Relaxed point defects in GaIn15O24 (R-3)

Each is one defect in a periodic cell, named by the atoms that it adds and removes. Nearby atoms may have rearranged, and its site needn't be the most stable one. Unless it was free, the lattice is the bulk crystal's, which may come from another functional.

One O vacancy (Ga2In30O47, charge +2), loosely relaxed in r2SCAN:
79
Lattice="-7.133 -4.1182 5.8484 0 8.2365 5.8484 -7.133 4.1182 -5.8484" pbc="T T T"
In -5.115 4.991 -2.742
In -8.939 5.464 -2.57
O -9.024 3.409 -2.534
O -5.462 2.845 -2.369
O -6.889 6.131 -2.41
O -10.627 1.728 -0.761
O -7.467 8.366 -0.78
O -3.244 2.174 -0.677
O -7.431 2.1 -0.564
O -5.227 4.904 -0.523
O -8.769 5.373 -0.454
In -5.39 2.828 -0.151
In -9.151 3.239 -0.156
In -6.881 6.3 -0.152
In -12.477 2.771 -0.147
In -7.17 0.011 0.001
In -10.716 6.194 0.039
O -5.227 0.775 0.642
O -11.016 4.106 0.64
O -5.21 7.476 0.636
O -12.77 0.887 1.004
O -7.058 10.618 0.975
O -8.637 3.211 1.909
O -5.59 3.256 1.918
O -7.172 5.876 1.913
O -7.483 0.122 2.179
O -1.968 3.149 2.173
O -3.47 5.786 2.171
O -10.414 6.419 2.174
O -10.388 0.019 2.302
O -9.035 9.018 2.299
In -10.4 4.29 2.749
In -5.365 6.839 2.729
In -12.479 6.918 2.718
In -6.896 -1.936 2.757
In -5.664 1.192 2.772
In -14.255 4.098 2.906
Ga -7.138 4.119 2.932
In -8.922 1.393 3.082
In -3.871 3.936 3.096
In -8.618 7.047 3.104
In -7.339 10.171 3.078
O -12.315 4.874 3.531
O -3.888 8.196 3.484
O -5.248 -0.77 3.591
O -3.87 1.834 3.727
O -10.779 2.418 3.672
O -6.779 8.114 3.685
O -7.103 2.365 3.943
O -8.676 4.969 3.941
O -5.623 5.027 3.938
O -12.614 7.36 4.788
O -7.24 -2.4 4.943
O -1.534 7.485 4.97
O -9.076 0.801 5.187
O -3.244 4.15 5.204
O -9.08 7.468 5.207
In -3.493 8.31 5.544
In -12.72 5.277 5.643
Ga -14.074 8.147 5.699
In -10.705 2.087 5.843
In -8.635 -1.075 5.924
In -7.388 1.985 6.019
In -5.141 4.998 6.017
In -8.886 5.42 6.017
In -1.77 5.48 6.043
In -10.928 8.078 6.04
O -5.514 2.877 6.38
O -9.039 3.344 6.394
O -6.863 6.17 6.38
O -6.819 -0.093 6.591
O -10.957 5.951 6.606
O -3.629 6.53 6.609
O -7.425 2.071 8.295
O -5.244 4.905 8.26
O -8.752 5.374 8.279
In -9.136 3.244 8.61
In -10.684 6.177 8.759
In -3.578 6.17 8.779

One O vacancy (Ga2In30O47, charge +1, atomic moments summing to 0.6 μB), relaxed in r2SCAN:
79
Lattice="-7.133 -4.1182 5.8484 0 8.2365 5.8484 -7.133 4.1182 -5.8484" pbc="T T T"
In -5.123 4.991 -2.744
In -8.939 5.436 -2.676
O -9.027 3.37 -2.504
O -5.475 2.849 -2.378
O -6.884 6.14 -2.419
O -10.631 1.722 -0.758
O -7.466 8.367 -0.772
O -3.261 2.215 -0.7
O -7.426 2.092 -0.553
O -5.231 4.905 -0.524
O -8.771 5.371 -0.512
In -12.48 2.769 -0.152
In -5.387 2.827 -0.155
In -9.148 3.243 -0.171
In -6.891 6.298 -0.169
In -5.594 9.398 -0.198
In -7.162 0.006 0.003
O -5.224 0.775 0.64
O -11.011 4.104 0.637
O -5.212 7.474 0.636
O -12.763 0.891 1.005
O -7.058 10.606 0.984
O -8.639 3.209 1.904
O -5.595 3.264 1.915
O -7.176 5.877 1.905
O -7.482 0.121 2.179
O -1.966 3.234 2.214
O -3.483 5.804 2.171
O -10.414 6.412 2.164
O -10.388 0.021 2.303
O -9.039 9.002 2.293
In -10.404 4.285 2.744
In -12.479 6.921 2.722
In -5.362 6.851 2.736
In -6.9 -1.938 2.765
In -5.654 1.192 2.765
In -2.006 7.359 2.769
In -14.259 4.107 2.913
Ga -7.139 4.119 2.927
In -8.92 1.385 3.089
In -3.87 3.944 3.098
In -8.621 7.043 3.101
In -7.349 10.17 3.082
O -12.309 4.878 3.538
O -3.884 8.196 3.528
O -5.246 -0.769 3.588
O -3.868 1.836 3.713
O -10.774 2.415 3.676
O -6.786 8.112 3.685
O -7.102 2.365 3.941
O -8.679 4.967 3.939
O -5.63 5.031 3.938
O -12.627 7.364 4.797
O -7.234 -2.397 4.931
O -1.518 7.46 4.951
O -9.066 0.785 5.196
O -3.248 4.151 5.205
O -9.082 7.465 5.207
In -3.424 8.351 5.606
Ga -14.095 8.156 5.727
In -10.703 2.075 5.847
In -3.573 2.072 5.866
In -8.64 -1.105 5.97
In -7.383 1.974 6.02
In -5.136 5.002 6.018
In -8.889 5.415 6.019
In -1.773 5.483 6.041
In -10.934 8.076 6.042
O -5.508 2.875 6.376
O -9.039 3.339 6.392
O -6.867 6.164 6.384
O -6.808 -0.094 6.596
O -10.958 5.947 6.61
O -3.632 6.526 6.607
O -7.416 2.081 8.289
O -5.245 4.904 8.262
O -8.759 5.371 8.276
In -10.691 6.175 8.768
In -3.577 6.169 8.776

One Ga vacancy (GaIn30O48, charge -3), relaxed in r2SCAN:
79
Lattice="-7.133 -4.1182 5.8484 0 8.2365 5.8484 -7.133 4.1182 -5.8484" pbc="T T T"
O -5.518 2.898 -2.405
O -8.999 3.327 -2.406
O -6.887 6.127 -2.406
O -10.595 1.724 -0.809
O -3.331 2.317 -0.808
O -7.476 8.312 -0.809
O -7.398 2.078 -0.521
O -5.237 4.909 -0.521
O -8.768 5.365 -0.522
In -5.351 2.814 -0.199
In -9.156 3.224 -0.199
In -6.897 6.314 -0.199
In -3.568 6.177 -0.002
In -11.007 -0.128 0.206
In -1.523 2.887 0.207
In -8.875 9.593 0.207
O -5.189 0.77 0.595
O -11.006 4.106 0.594
O -5.208 7.476 0.594
O -1.903 0.991 1.094
O -12.459 1.149 1.093
O -7.043 10.211 1.094
O -8.635 3.194 1.901
O -5.585 3.28 1.9
O -7.185 5.879 1.9
O -7.442 0.163 2.14
O -3.556 5.828 2.141
O -10.405 6.361 2.141
O -10.311 -0.022 2.342
O -1.962 3.436 2.343
O -9.131 8.938 2.342
In -6.895 -1.912 2.746
In -5.606 1.205 2.708
In -10.421 4.249 2.708
In -12.475 6.924 2.745
In -5.377 6.898 2.708
In -2.034 7.339 2.747
Ga -7.135 4.117 2.923
In -0.002 4.117 2.923
In -3.568 10.295 2.923
In -12.236 0.896 3.099
In -8.893 1.337 3.137
In -1.794 1.311 3.099
In -3.848 3.985 3.136
In -8.663 7.03 3.137
In -7.374 10.146 3.099
O -5.138 -0.703 3.503
O -12.307 4.798 3.503
O -3.958 8.257 3.503
O -3.865 1.874 3.705
O -10.714 2.407 3.704
O -6.827 8.071 3.705
O -7.085 2.356 3.945
O -8.684 4.955 3.946
O -5.634 5.041 3.945
O -7.227 -1.976 4.751
O -1.81 7.086 4.753
O -12.367 7.243 4.751
O -9.061 0.759 5.251
O -3.263 4.129 5.25
O -9.08 7.464 5.25
In -5.395 -1.358 5.639
In -12.747 5.348 5.639
In -3.263 8.362 5.639
In -3.568 2.058 5.847
In -7.134 8.235 5.847
In -7.372 1.92 6.044
In -5.113 5.01 6.044
In -8.919 5.421 6.044
O -5.5 2.869 6.367
O -9.032 3.326 6.367
O -6.871 6.156 6.367
O -6.793 -0.077 6.654
O -10.938 5.918 6.654
O -3.674 6.511 6.654
O -7.383 2.108 8.251
O -5.27 4.907 8.251
O -8.751 5.336 8.251
In -3.568 6.176 8.771

One Ga vacancy (GaIn30O48, charge -2, atomic moments summing to 0.8 μB), relaxed in r2SCAN:
79
Lattice="-7.133 -4.1182 5.8484 0 8.2365 5.8484 -7.133 4.1182 -5.8484" pbc="T T T"
In -3.568 2.059 -2.925
O -5.515 2.892 -2.407
O -9.004 3.328 -2.411
O -6.883 6.13 -2.409
O -10.599 1.724 -0.802
O -3.328 2.31 -0.8
O -7.476 8.312 -0.804
O -7.4 2.079 -0.524
O -5.236 4.907 -0.522
O -8.768 5.365 -0.522
In -5.359 2.816 -0.192
In -9.152 3.227 -0.194
In -6.897 6.308 -0.193
In -5.617 9.445 -0.198
In -3.568 6.177 -0.002
In -10.981 -0.132 0.203
In -8.888 9.58 0.207
O -5.191 0.772 0.603
O -11.006 4.106 0.602
O -5.208 7.472 0.604
O -1.875 0.984 1.079
O -12.472 1.126 1.081
O -7.053 10.233 1.084
O -8.636 3.197 1.902
O -5.586 3.279 1.902
O -7.184 5.878 1.901
O -7.451 0.159 2.142
O -3.543 5.827 2.146
O -10.41 6.37 2.145
O -10.327 -0.012 2.334
O -1.962 3.414 2.328
O -9.122 8.944 2.337
In -6.895 -1.91 2.741
In -5.614 1.207 2.716
In -10.418 4.256 2.715
In -12.477 6.925 2.736
In -5.375 6.887 2.715
In -2.029 7.341 2.738
Ga -7.135 4.117 2.923
In -0.002 4.117 2.923
In -12.24 0.894 3.107
In -8.895 1.348 3.13
In -1.792 1.309 3.109
In -3.852 3.978 3.13
In -8.655 7.028 3.129
In -7.375 10.145 3.104
O -5.148 -0.709 3.507
O -12.308 4.819 3.517
O -3.942 8.247 3.511
O -3.859 1.865 3.7
O -10.726 2.408 3.699
O -6.819 8.076 3.702
O -7.086 2.357 3.944
O -8.684 4.956 3.944
O -5.633 5.038 3.944
O -7.216 -2 4.761
O -1.797 7.109 4.765
O -12.391 7.248 4.765
O -9.061 0.762 5.241
O -3.263 4.128 5.243
O -9.079 7.463 5.242
In -5.381 -1.346 5.639
In -3.289 8.367 5.642
In -3.568 2.058 5.847
In -7.135 8.236 5.846
In -8.652 -1.21 6.043
In -7.372 1.926 6.038
In -5.118 5.007 6.039
In -8.911 5.419 6.038
O -5.501 2.869 6.367
O -9.032 3.327 6.367
O -6.87 6.157 6.368
O -10.941 5.924 6.647
O -3.671 6.51 6.647
O -6.793 -0.078 6.65
O -7.386 2.104 8.255
O -5.265 4.905 8.256
O -8.755 5.343 8.253
In -3.569 6.176 8.771

One In vacancy (Ga2In29O48, charge -3), loosely relaxed in r2SCAN:
79
Lattice="-7.133 -4.1182 5.8484 0 8.2365 5.8484 -7.133 4.1182 -5.8484" pbc="T T T"
In -8.913 5.416 -2.729
O -5.495 2.875 -2.405
O -9.05 3.335 -2.393
O -6.873 6.138 -2.405
O -10.638 1.668 -0.767
O -3.303 2.28 -0.75
O -7.508 8.335 -0.732
O -7.414 2.07 -0.572
O -5.267 4.886 -0.49
O -8.748 5.392 -0.533
In -3.292 0.157 -0.173
In -12.471 2.774 -0.187
In -5.401 2.816 -0.159
In -6.892 6.303 -0.175
In -5.631 9.427 -0.229
In -9.173 3.27 -0.093
Ga -14.262 0.005 0.001
In -7.177 0.008 0.006
In -10.699 6.146 0.065
O -11.038 4.117 0.415
O -5.193 0.762 0.628
O -5.22 7.503 0.647
O -1.56 0.85 1.018
O -12.772 0.925 1.022
O -7.086 10.595 1.008
O -8.379 3.097 1.815
O -5.522 3.263 1.922
O -7.135 5.879 1.884
O -3.507 5.829 2.143
O -10.44 6.689 2.08
O -7.496 0.138 2.185
O -10.37 0.005 2.268
O -1.937 3.352 2.306
O -9.012 9.008 2.313
In -6.897 -1.926 2.744
In -5.364 6.866 2.741
In -2.017 7.348 2.745
In -5.655 1.206 2.759
In -12.428 6.862 2.751
In -10.694 -2.046 2.92
In -14.206 4.114 2.929
Ga -7.154 4.116 2.919
In -10.695 10.25 2.942
In -12.218 0.924 3.106
In -8.965 1.505 3.074
In -3.834 3.958 3.117
In -8.678 6.929 3.092
In -7.376 10.166 3.101
O -5.215 -0.765 3.514
O -12.394 4.919 3.597
O -3.881 8.217 3.56
O -3.838 1.836 3.68
O -10.793 2.349 3.718
O -6.813 8.083 3.689
O -5.569 5.043 3.938
O -7.064 2.341 3.97
O -8.453 5.01 4.006
O -7.185 -2.346 4.834
O -1.524 7.317 4.843
O -12.731 7.43 4.838
O -9.049 0.741 5.215
O -3.258 4.143 5.216
O -9.111 7.462 5.227
In -10.714 2.092 5.797
In -8.637 -1.185 6.038
In -7.389 1.928 6.027
In -5.134 4.972 6.032
In -8.901 5.399 5.979
In -11.002 8.062 6.034
In -1.789 5.456 6.057
O -5.537 2.868 6.358
O -9.045 3.329 6.388
O -6.849 6.18 6.391
O -6.817 -0.135 6.603
O -10.985 5.937 6.615
O -3.631 6.525 6.619
O -7.424 2.085 8.242
O -8.769 5.369 8.243
O -5.26 4.889 8.258

One In vacancy (Ga2In29O48, charge -2, atomic moments summing to 0.9 μB), loosely relaxed in r2SCAN:
79
Lattice="-7.133 -4.1182 5.8484 0 8.2365 5.8484 -7.133 4.1182 -5.8484" pbc="T T T"
O -5.503 2.87 -2.4
O -9.048 3.33 -2.398
O -6.873 6.141 -2.408
O -10.64 1.667 -0.771
O -3.303 2.285 -0.75
O -7.489 8.347 -0.75
O -7.423 2.081 -0.54
O -5.251 4.894 -0.502
O -8.747 5.391 -0.538
In -3.292 0.158 -0.173
In -12.474 2.77 -0.192
In -5.393 2.82 -0.162
In -6.891 6.303 -0.175
In -5.631 9.428 -0.198
In -9.188 3.272 -0.122
In -7.171 0.006 0.006
Ga -0.001 0 -0.001
In -10.7 6.143 0.056
O -11.04 4.113 0.434
O -5.194 0.767 0.626
O -5.216 7.501 0.646
O -1.559 0.849 1.014
O -12.77 0.915 1.012
O -7.092 10.591 1.015
O -8.424 3.14 1.836
O -5.538 3.268 1.92
O -7.13 5.885 1.889
O -10.44 6.637 2.101
O -7.497 0.147 2.178
O -3.5 5.831 2.155
O -10.38 0.023 2.283
O -1.945 3.349 2.293
O -9.024 8.991 2.306
In -6.899 -1.926 2.744
In -12.434 6.881 2.745
In -5.356 6.876 2.747
In -5.646 1.2 2.754
In -2.008 7.349 2.752
In -10.695 -2.045 2.927
In -14.23 4.102 2.914
Ga -7.123 4.127 2.927
In -10.697 10.255 2.935
In -12.238 0.912 3.097
In -1.781 1.295 3.11
In -8.955 1.487 3.085
In -3.833 3.958 3.118
In -8.666 6.942 3.093
In -7.383 10.164 3.106
O -5.217 -0.766 3.514
O -12.388 4.902 3.595
O -3.876 8.22 3.561
O -3.839 1.837 3.678
O -10.801 2.369 3.72
O -6.814 8.092 3.691
O -5.569 5.047 3.941
O -7.067 2.345 3.957
O -8.464 4.996 3.997
O -7.182 -2.352 4.831
O -1.521 7.313 4.842
O -12.73 7.401 4.834
O -9.058 0.754 5.207
O -3.253 4.134 5.221
O -9.107 7.453 5.223
In -10.71 2.091 5.824
In -8.639 -1.188 6.026
In -7.38 1.932 6.02
In -5.127 4.979 6.032
In -8.901 5.401 5.991
In -10.997 8.063 6.031
In -1.786 5.457 6.051
O -5.53 2.869 6.359
O -9.033 3.328 6.392
O -6.852 6.175 6.388
O -6.822 -0.13 6.593
O -10.98 5.944 6.621
O -3.628 6.524 6.615
O -7.403 2.077 8.25
O -8.77 5.371 8.245
O -5.255 4.891 8.256

One interstitial O atom (Ga2In30O49, charge -2), loosely relaxed in r2SCAN:
81
Lattice="-7.133 -4.1182 5.8484 0 8.2365 5.8484 -7.133 4.1182 -5.8484" pbc="T T T"
In -8.891 5.418 -2.753
In -7.148 8.218 -2.849
O -5.481 2.872 -2.391
O -8.991 3.317 -2.413
O -6.873 6.113 -2.331
O -10.654 1.727 -0.794
O -3.277 2.289 -0.744
O -7.458 8.339 -0.712
O -7.394 2.087 -0.528
O -5.218 4.894 -0.499
O -8.838 5.374 -0.516
In -3.284 0.167 -0.171
In -9.152 3.236 -0.176
In -5.624 9.436 -0.154
In -5.356 2.811 -0.131
In -6.927 6.261 -0.147
Ga -14.243 0.026 -0.007
In -7.13 0.021 0.028
In -11.001 -0.112 0.183
O -5.178 0.779 0.642
O -5.211 7.479 0.64
O -10.954 3.976 0.751
O -1.536 0.83 1.009
O -12.754 0.933 1.007
O -7.093 10.59 1.009
O -8.631 3.238 1.877
O -5.61 3.279 1.932
O -7.184 5.906 1.922
O -10.456 6.394 2.122
O -7.485 0.145 2.186
O -3.506 5.841 2.175
O -10.383 0.047 2.301
O -1.966 3.383 2.323
O -9.022 8.978 2.26
In -5.348 6.895 2.75
In -10.411 4.292 2.756
In -12.501 6.93 2.756
In -10.669 -2.032 2.939
In -5.666 1.193 2.899
Ga -7.158 4.154 2.915
In -10.653 10.25 2.886
In -12.254 0.904 3.089
In -8.909 1.412 3.113
In -3.859 3.954 3.101
In -8.674 7.051 3.092
In -7.349 10.176 3.092
O -5.126 -0.878 3.27
O -3.742 1.848 3.51
O -3.864 8.236 3.55
O -12.301 4.893 3.611
O -10.765 2.42 3.713
O -6.807 8.117 3.689
O -7.274 2.548 3.926
O -8.723 5.032 3.936
O -5.619 5.08 3.931
O -7.164 -2.337 4.807
O -1.496 7.323 4.819
O -12.717 7.387 4.845
O -5.646 0.867 4.996
O -9.033 0.727 5.227
O -3.28 4.088 5.207
O -9.101 7.496 5.226
In -5.375 -1.189 5.553
In -3.826 1.906 5.737
In -10.669 2.05 5.862
In -7.258 1.821 5.98
In -5.116 5.011 6.019
In -8.898 5.415 6.017
In -1.794 5.453 5.99
In -8.619 -1.208 6.075
O -9.011 3.324 6.376
O -6.867 6.173 6.353
O -5.569 3.016 6.459
O -3.599 6.508 6.547
O -10.968 5.973 6.625
O -6.858 -0.345 6.839
O -8.751 5.381 8.241
O -7.401 2.042 8.261
O -5.201 4.872 8.266
In -9.115 3.233 8.578
In -6.855 6.286 8.57

One interstitial O atom (Ga2In30O49, charge -1, atomic moments summing to 0.9 μB), loosely relaxed in r2SCAN:
81
Lattice="-7.133 -4.1182 5.8484 0 8.2365 5.8484 -7.133 4.1182 -5.8484" pbc="T T T"
In -7.151 8.239 -2.857
In -8.896 5.414 -2.753
O -5.487 2.874 -2.396
O -9.002 3.319 -2.409
O -6.872 6.137 -2.357
O -10.645 1.71 -0.793
O -3.281 2.292 -0.75
O -7.465 8.347 -0.722
O -7.392 2.08 -0.528
O -5.227 4.901 -0.508
O -8.822 5.368 -0.524
In -3.282 0.168 -0.175
In -5.358 2.817 -0.15
In -9.14 3.227 -0.168
In -6.922 6.274 -0.155
In -5.629 9.436 -0.156
Ga -14.254 0.015 -0.001
In -7.129 0.011 0.012
O -5.179 0.78 0.639
O -5.214 7.482 0.639
O -10.949 3.976 0.752
O -1.537 0.842 1.009
O -12.758 0.929 1.013
O -7.096 10.592 1.01
O -8.623 3.226 1.891
O -5.597 3.289 1.918
O -7.183 5.899 1.916
O -10.454 6.398 2.135
O -7.48 0.141 2.181
O -3.501 5.837 2.171
O -10.387 0.042 2.297
O -1.96 3.362 2.313
O -9.029 8.979 2.266
In -5.35 6.892 2.746
In -5.675 1.219 2.817
In -10.408 4.291 2.77
In -12.502 6.936 2.763
In -10.681 -2.038 2.934
Ga -7.152 4.152 2.913
In -10.655 10.258 2.89
In -12.255 0.901 3.097
In -8.917 1.402 3.103
In -3.856 3.962 3.103
In -8.663 7.048 3.093
In -7.353 10.173 3.092
O -5.135 -0.837 3.337
O -3.788 1.844 3.56
O -12.308 4.896 3.602
O -3.87 8.232 3.553
O -10.761 2.418 3.711
O -6.806 8.115 3.684
O -7.213 2.503 3.918
O -8.709 5.016 3.94
O -5.621 5.069 3.932
O -7.159 -2.328 4.822
O -1.501 7.325 4.825
O -12.719 7.395 4.844
O -5.619 0.766 5.005
O -9.032 0.739 5.22
O -3.279 4.091 5.212
O -9.097 7.487 5.223
In -5.351 -1.294 5.618
In -3.749 1.928 5.781
In -10.685 2.055 5.86
In -7.318 1.886 5.984
In -5.118 5.007 6.016
In -8.9 5.422 6.02
In -1.795 5.458 6
In -10.994 8.102 6.032
In -8.625 -1.199 6.058
O -5.553 2.959 6.434
O -9.021 3.331 6.371
O -6.864 6.169 6.363
O -10.971 5.966 6.62
O -3.609 6.515 6.563
O -6.844 -0.235 6.78
O -8.756 5.383 8.246
O -7.405 2.065 8.258
O -5.214 4.892 8.254
In -9.127 3.24 8.587
In -6.872 6.297 8.579

One interstitial Ga atom (Ga3In30O48, charge +3), loosely relaxed in r2SCAN:
81
Lattice="-7.133 -4.1182 5.8484 0 8.2365 5.8484 -7.133 4.1182 -5.8484" pbc="T T T"
Ga -7.133 4.118 -5.828
In -10.671 2.072 -2.858
In -3.592 2.079 -2.858
In -7.138 8.206 -2.858
In -7.375 1.938 -2.741
In -5.124 4.999 -2.741
In -8.902 5.419 -2.741
O -5.517 2.87 -2.393
O -9.023 3.343 -2.395
O -6.861 6.142 -2.395
O -10.636 1.723 -0.728
O -3.309 2.284 -0.727
O -7.454 8.349 -0.728
O -7.422 2.062 -0.512
O -5.208 4.898 -0.512
O -8.771 5.395 -0.513
In -3.258 0.179 -0.179
In -12.484 2.732 -0.18
In -5.377 2.79 -0.218
In -9.165 3.26 -0.221
In -6.861 6.306 -0.22
In -5.658 9.445 -0.18
In -11.034 -0.119 0.211
In -1.514 2.858 0.212
In -8.85 9.616 0.211
O -5.199 0.716 0.611
O -11.05 4.146 0.608
O -5.152 7.496 0.61
O -1.546 0.836 1.032
O -12.768 0.921 1.031
O -7.082 10.597 1.032
O -8.68 3.201 1.859
O -5.576 3.243 1.861
O -7.155 5.914 1.859
O -7.452 0.088 2.154
O -3.484 5.858 2.154
O -10.463 6.407 2.155
O -10.383 0.023 2.311
O -1.964 3.353 2.312
O -9.056 8.98 2.312
Ga -7.142 4.121 2.45
In -5.605 1.156 2.714
In -10.468 4.273 2.711
In -5.331 6.927 2.713
In -8.918 1.339 3.103
In -3.837 3.964 3.103
In -8.647 7.052 3.102
O -5.226 -0.761 3.565
O -12.313 4.906 3.565
O -3.86 8.21 3.566
O -3.874 1.861 3.69
O -10.721 2.423 3.69
O -6.808 8.072 3.691
O -7.135 2.442 3.979
O -8.573 4.953 3.973
O -5.675 4.958 3.981
O -7.183 -2.367 4.84
O -1.491 7.319 4.84
O -12.724 7.404 4.839
Ga -7.125 4.118 5.04
O -9.037 0.714 5.229
O -3.232 4.172 5.231
O -9.129 7.465 5.229
In -10.67 2.057 5.831
In -3.578 2.087 5.83
In -7.15 8.212 5.831
In -7.363 1.661 6.127
In -4.888 5.15 6.128
In -9.144 5.543 6.128
O -5.708 3.046 6.222
O -8.774 3.421 6.221
O -6.916 5.888 6.223
O -6.792 -0.247 6.692
O -11.083 6.003 6.691
O -3.523 6.599 6.692
O -7.399 2.045 8.258
O -5.204 4.924 8.259
O -8.795 5.385 8.26
In -5.393 2.845 8.627
In -9.106 3.249 8.628
In -6.9 6.262 8.628

One interstitial Ga atom (Ga3In30O48, charge +1), loosely relaxed in r2SCAN:
81
Lattice="-7.133 -4.1182 5.8484 0 8.2365 5.8484 -7.133 4.1182 -5.8484" pbc="T T T"
Ga -7.133 4.119 -5.83
In -10.668 2.072 -2.861
In -3.593 2.081 -2.86
In -7.139 8.203 -2.859
In -7.373 1.934 -2.742
In -5.122 5.002 -2.743
In -8.905 5.419 -2.742
O -5.521 2.876 -2.391
O -9.015 3.344 -2.391
O -6.865 6.135 -2.392
O -10.631 1.719 -0.73
O -3.306 2.29 -0.729
O -7.462 8.349 -0.73
O -7.42 2.065 -0.509
O -5.21 4.898 -0.509
O -8.77 5.396 -0.508
In -3.257 0.183 -0.18
In -12.479 2.728 -0.18
In -5.373 2.791 -0.213
In -9.163 3.259 -0.214
In -6.862 6.308 -0.214
In -5.663 9.443 -0.181
In -11.036 -0.124 0.207
In -1.509 2.859 0.208
In -8.855 9.621 0.207
O -5.193 0.724 0.612
O -11.043 4.136 0.611
O -5.163 7.496 0.612
O -1.544 0.836 1.032
O -12.771 0.918 1.03
O -7.084 10.601 1.031
O -8.677 3.193 1.866
O -5.563 3.248 1.866
O -7.165 5.922 1.865
O -7.448 0.091 2.157
O -3.488 5.861 2.16
O -10.462 6.407 2.158
O -10.386 0.019 2.305
O -1.957 3.353 2.306
O -9.056 8.987 2.305
Ga -7.137 4.123 2.46
In -5.601 1.155 2.719
In -10.467 4.272 2.719
In -5.332 6.929 2.72
In -8.918 1.33 3.099
In -3.827 3.967 3.099
In -8.656 7.06 3.099
O -5.22 -0.764 3.57
O -12.319 4.9 3.569
O -3.862 8.218 3.571
O -3.864 1.859 3.689
O -10.726 2.415 3.689
O -6.812 8.079 3.691
O -7.12 2.424 3.976
O -8.6 4.949 3.971
O -5.678 4.97 3.976
O -7.181 -2.371 4.835
O -1.488 7.325 4.836
O -12.73 7.404 4.834
Ga -7.135 4.112 5.046
O -9.031 0.707 5.219
O -3.228 4.182 5.218
O -9.138 7.468 5.219
In -10.666 2.058 5.836
In -3.582 2.09 5.837
In -7.15 8.209 5.837
In -7.342 1.646 6.117
In -4.889 5.169 6.116
In -9.167 5.536 6.116
O -5.671 3.029 6.236
O -8.795 3.398 6.232
O -6.925 5.919 6.236
O -6.786 -0.265 6.701
O -11.101 6.007 6.699
O -3.515 6.61 6.698
O -7.396 2.043 8.252
O -5.203 4.928 8.252
O -8.8 5.386 8.253
In -5.388 2.844 8.619
In -9.109 3.246 8.62
In -6.901 6.266 8.62

One interstitial Ga atom (Ga3In30O48, charge +2, atomic moments summing to 0.7 μB), loosely relaxed in r2SCAN:
81
Lattice="-7.133 -4.1182 5.8484 0 8.2365 5.8484 -7.133 4.1182 -5.8484" pbc="T T T"
Ga -7.133 4.119 -5.827
In -10.669 2.073 -2.861
In -3.593 2.08 -2.86
In -7.138 8.203 -2.86
In -7.375 1.936 -2.742
In -5.123 5 -2.742
In -8.903 5.42 -2.741
O -5.52 2.873 -2.391
O -9.018 3.345 -2.391
O -6.862 6.137 -2.392
O -10.632 1.719 -0.73
O -3.305 2.288 -0.73
O -7.461 8.35 -0.73
O -7.421 2.065 -0.508
O -5.21 4.896 -0.508
O -8.768 5.396 -0.508
In -3.255 0.183 -0.179
In -12.481 2.727 -0.18
In -5.373 2.789 -0.215
In -9.165 3.259 -0.216
In -6.861 6.308 -0.216
In -5.664 9.445 -0.18
In -11.036 -0.122 0.209
In -1.509 2.858 0.21
In -8.854 9.62 0.209
O -5.196 0.72 0.609
O -11.045 4.141 0.608
O -5.157 7.496 0.608
O -1.545 0.836 1.033
O -12.77 0.919 1.032
O -7.084 10.599 1.032
O -8.678 3.196 1.866
O -5.564 3.245 1.866
O -7.162 5.921 1.865
O -7.449 0.091 2.156
O -3.488 5.86 2.158
O -10.462 6.406 2.158
O -10.385 0.019 2.307
O -1.958 3.354 2.308
O -9.057 8.985 2.308
Ga -7.136 4.122 2.456
In -5.6 1.154 2.715
In -10.469 4.271 2.714
In -5.333 6.931 2.715
In -8.92 1.332 3.098
In -3.828 3.964 3.098
In -8.653 7.06 3.098
O -5.222 -0.764 3.568
O -12.317 4.903 3.568
O -3.861 8.215 3.569
O -3.867 1.859 3.691
O -10.723 2.418 3.691
O -6.811 8.076 3.692
O -7.123 2.429 3.978
O -8.595 4.951 3.974
O -5.681 4.966 3.977
O -7.182 -2.37 4.837
O -1.489 7.322 4.838
O -12.728 7.405 4.836
Ga -7.135 4.114 5.043
O -9.031 0.71 5.221
O -3.232 4.18 5.22
O -9.135 7.466 5.22
In -10.667 2.054 5.835
In -3.578 2.09 5.835
In -7.153 8.212 5.835
In -7.349 1.646 6.121
In -4.886 5.164 6.12
In -9.163 5.541 6.12
O -5.683 3.034 6.232
O -8.788 3.406 6.228
O -6.922 5.909 6.232
O -6.786 -0.261 6.698
O -11.097 6.006 6.696
O -3.517 6.608 6.695
O -7.397 2.045 8.252
O -5.205 4.927 8.252
O -8.798 5.384 8.252
In -5.389 2.844 8.624
In -9.108 3.246 8.626
In -6.902 6.265 8.625
